Relaxed crystal structures

PmIr3Si2 (Imma), relaxed in r2SCAN:
{"group": "Imma", "cell": {"a": 7.192, "b": 9.715, "c": 5.585}, "sites": [["Pm", "4e", 0, 0.25, 0.7203], ["Ir", "4c", 0.25, 0.25, 0.25], ["Ir", "8f", 0.2797, 0, 0], ["Si", "8h", 0, 0.0794, 0.2025]]}

Ir4Ga3Si (Im-3m), relaxed in r2SCAN:
{"group": "Im-3m", "cell": {"a": 6.03}, "sites": [["Ir", "8c", 0.25, 0.25, 0.25], ["Ga", "6b", 0, 0.5, 0.5], ["Si", "2a", 0, 0, 0]]}

Ir2GeSi (Pmc21), relaxed in r2SCAN:
{"group": "Pmc2_1", "cell": {"a": 3.452, "b": 6.237, "c": 5.548}, "sites": [["Ir", "2a", 0, 0.9494, -0.0008], ["Ir", "2b", 0.5, 0.5379, 0.003], ["Si", "2a", 0, 0.3227, 0.1873], ["Ge", "2b", 0.5, 0.1758, 0.8154]]}

Ir2AlSi3 (Pn-3m), relaxed in r2SCAN:
{"group": "Pn-3m", "origin": 2, "cell": {"a": 5.703}, "sites": [["Ir", "4b", 0, 0, 0], ["Al", "2a", 0.25, 0.25, 0.25], ["Si", "6d", 0.25, 0.75, 0.75]]}

IrSi2 (C2/m), relaxed in r2SCAN:
{"group": "C2/m", "cell": {"a": 7.22, "b": 4.098, "c": 6.872, "beta": 119.33}, "sites": [["Ir", "4i", 0.1977, 0, 0.7278], ["Si", "4i", 0.8328, 0, 0.6461], ["Si", "4i", 0.4033, 0, 0.133]]}

IrSi2 (P4/mmm), relaxed in r2SCAN:
{"group": "P4/mmm", "cell": {"a": 2.944, "c": 5.204}, "sites": [["Ir", "1a", 0, 0, 0], ["Si", "2h", 0.5, 0.5, 0.278]]}

ReSi2 (P4/mmm), relaxed in r2SCAN:
{"group": "P4/mmm", "cell": {"a": 2.975, "c": 5.101}, "sites": [["Re", "1a", 0, 0, 0], ["Si", "2h", 0.5, 0.5, 0.2722]]}
